Relaxed surfaces of AgBi3 (Imm2)

Miller indices refer to the conventional cell with roughly a = 3.4 Å, b = 12.5 Å, c = 5.6 Å. A slab's termination, or an adsorbate's site, needn't be the most stable one. Unless it was free, the lattice is the bulk crystal's, which may come from another functional.

A (010) slab (2 Ag and 6 Bi atoms), relaxed in r2SCAN+rVV10 with the first 2 atoms held:
8
Lattice="3.3576 0 0 0 5.4489 0 0 0 25.4942" pbc="T T F"
Bi 0 3.48 11.977
Bi 1.679 0.756 13.518
Bi 0 4.026 7.316
Ag 1.679 2.962 9.496
Bi 0 0.429 9.732
Bi 1.679 3.153 15.762
Ag 0 0.237 15.998
Bi 1.679 1.302 18.178

A (010) slab with H added as an adsorbate (4 Ag, 12 Bi and 1 H atoms), relaxed in r2SCAN+rVV10 with the first 10 atoms held:
17
Lattice="3.3576 5.4489 0 -3.3576 5.4489 0 0 0 25.4942" pbc="T T F"
Bi 0 4.026 6.066
Bi 0 9.475 6.066
Ag -1.679 2.962 8.246
Ag 1.679 2.962 8.246
Bi 0 0.429 8.482
Bi 0 5.878 8.482
Bi 0 3.48 10.727
Bi 0 8.929 10.727
Bi -1.679 6.205 12.268
Bi 1.679 6.205 12.268
Bi -1.679 3.306 14.413
Bi 1.679 2.919 14.616
Ag 0.231 5.653 14.82
Ag 3.126 5.653 14.82
Bi 1.679 7.084 16.95
Bi -1.679 6.574 17.181
H 1.679 2.814 17.883

A (010) slab with H added as an adsorbate (4 Ag, 12 Bi and 1 H atoms), relaxed in r2SCAN+rVV10 with the first 10 atoms held:
17
Lattice="3.3576 5.4489 0 -3.3576 5.4489 0 0 0 25.4942" pbc="T T F"
Bi 0 4.026 6.066
Bi 0 9.475 6.066
Ag -1.679 2.962 8.246
Ag 1.679 2.962 8.246
Bi 0 0.429 8.482
Bi 0 5.878 8.482
Bi 0 3.48 10.727
Bi 0 8.929 10.727
Bi -1.679 6.205 12.268
Bi 1.679 6.205 12.268
Bi 1.679 3.348 14.319
Bi -1.679 3.051 14.536
Ag 0.199 0.341 14.85
Ag -0.199 5.79 14.85
Bi -1.679 7.253 16.943
H 1.679 5.053 16.996
Bi 1.679 6.871 17.218

A (010) slab with H added as an adsorbate (4 Ag, 12 Bi and 1 H atoms), relaxed in r2SCAN+rVV10 with the first 10 atoms held:
17
Lattice="3.3576 5.4489 0 -3.3576 5.4489 0 0 0 25.4942" pbc="T T F"
Bi 0 4.026 6.066
Bi 0 9.475 6.066
Ag -1.679 2.962 8.246
Ag 1.679 2.962 8.246
Bi 0 0.429 8.482
Bi 0 5.878 8.482
Bi 0 3.48 10.727
Bi 0 8.929 10.727
Bi -1.679 6.205 12.268
Bi 1.679 6.205 12.268
Bi -1.6 3.312 14.366
Bi 1.625 2.994 14.579
Ag 3.165 5.624 14.807
Ag 0.202 5.815 14.818
Bi 1.846 7.141 16.942
H -1.473 5.187 17.041
Bi -1.247 6.979 17.301

A (010) slab with S added as an adsorbate (4 Ag, 12 Bi and 1 S atoms), relaxed in r2SCAN+rVV10 with the first 10 atoms held:
17
Lattice="3.3576 5.4489 0 -3.3576 5.4489 0 0 0 25.4942" pbc="T T F"
Bi 0 4.026 6.066
Bi 0 9.475 6.066
Ag -1.679 2.962 8.246
Ag 1.679 2.962 8.246
Bi 0 0.429 8.482
Bi 0 5.878 8.482
Bi 0 3.48 10.727
Bi 0 8.929 10.727
Bi -1.679 6.205 12.268
Bi 1.679 6.205 12.268
Bi -1.752 3.13 14.513
Bi 1.75 3.428 14.628
Ag -0.077 5.857 14.705
Ag 0.225 0.445 14.814
Bi 1.719 6.751 16.918
S 1.568 3.134 17.21
Bi -1.382 6.054 17.245

A (010) slab (4 Ag and 12 Bi atoms), relaxed in r2SCAN+rVV10 with the first 10 atoms held:
16
Lattice="3.3576 5.4489 0 -3.3576 5.4489 0 0 0 25.4942" pbc="T T F"
Bi 0 4.026 6.066
Bi 0 9.475 6.066
Ag -1.679 2.962 8.246
Ag 1.679 2.962 8.246
Bi 0 0.429 8.482
Bi 0 5.878 8.482
Bi 0 3.48 10.727
Bi 0 8.929 10.727
Bi -1.679 6.205 12.268
Bi 1.679 6.205 12.268
Bi -1.641 3.308 14.42
Bi 1.598 3.135 14.517
Ag 0.11 5.783 14.756
Ag -0.141 0.29 14.853
Bi -1.545 6.776 16.947
Bi 1.537 7.08 16.948

A (010) slab with H added as an adsorbate (4 Ag, 12 Bi and 1 H atoms), relaxed in RPBE with the first 10 atoms held:
17
Lattice="3.3576 5.4489 0 -3.3576 5.4489 0 0 0 25.6709" pbc="T T F"
Bi 0 4.219 5.909
Bi 0 9.668 5.909
Ag -1.679 3.086 8.18
Ag 1.679 3.086 8.18
Bi 0 0.487 8.489
Bi 0 5.936 8.489
Bi 0 3.458 10.903
Bi 0 8.907 10.903
Bi -1.679 6.183 12.268
Bi 1.679 6.183 12.268
Bi 1.797 3.266 14.555
Bi -1.64 2.916 14.849
Ag -0.128 5.658 15.008
Ag -3.074 5.751 15.08
Bi -1.44 7.217 17.238
H 1.967 5.194 17.413
Bi 2.111 7.007 17.693

A (010) slab with H added as an adsorbate (4 Ag, 12 Bi and 1 H atoms), relaxed in RPBE with the first 8 atoms held:
17
Lattice="3.3576 5.4489 0 -3.3576 5.4489 0 0 0 25.6709" pbc="T T F"
Bi 0 4.218 5.909
Bi 0 9.667 5.909
Ag -1.679 3.085 8.181
Ag 1.679 3.085 8.181
Bi 0 0.487 8.489
Bi 0 5.936 8.489
Bi 0 3.458 10.903
Bi 0 8.907 10.903
Bi 1.679 6.211 12.283
Bi -1.679 6.178 12.77
Bi -1.679 3.235 14.751
Ag 0.221 5.664 15.178
Ag 3.136 5.664 15.178
Bi 1.679 2.915 15.262
Bi 1.679 7.111 17.411
Bi -1.679 6.951 18.032
H 1.679 3.175 18.801

A (010) slab with OH added as an adsorbate (4 Ag, 12 Bi, 1 H and 1 O atoms), relaxed in RPBE with the first 8 atoms held:
18
Lattice="3.3576 5.4489 0 -3.3576 5.4489 0 0 0 25.6709" pbc="T T F"
Bi 0 4.218 5.909
Bi 0 9.667 5.909
Ag -1.679 3.085 8.181
Ag 1.679 3.085 8.181
Bi 0 0.487 8.489
Bi 0 5.936 8.489
Bi 0 3.458 10.903
Bi 0 8.907 10.903
Bi -1.673 6.177 12.483
Bi 1.673 6.177 12.483
Bi -1.659 3.169 14.922
Bi 1.659 3.169 14.922
Ag 0 5.786 15.127
Ag 0 0.321 15.202
Bi -1.669 6.961 17.522
Bi 1.669 6.961 17.522
H 0 3.779 18.349
O 0 2.867 18.693
